Relaxed crystal structures

ScHf3N2 (P-3m1), relaxed in r2SCAN:
{"group": "P-3m1", "cell": {"a": 6.456, "c": 5.189}, "sites": [["Sc", "2d", "1/3", "2/3", 0.2448], ["Hf", "6i", 0.1671, 0.8329, 0.7602], ["N", "1a", 0, 0, 0], ["N", "3e", 0.5, 0, 0]]}

ScHfN (P3m1), relaxed in r2SCAN:
{"group": "P3m1", "cell": {"a": 3.215, "c": 5.27}, "sites": [["Hf", "1b", "1/3", "2/3", 0.765], ["Sc", "1c", "2/3", "1/3", 0.236], ["N", "1a", 0, 0, 0.0009]]}
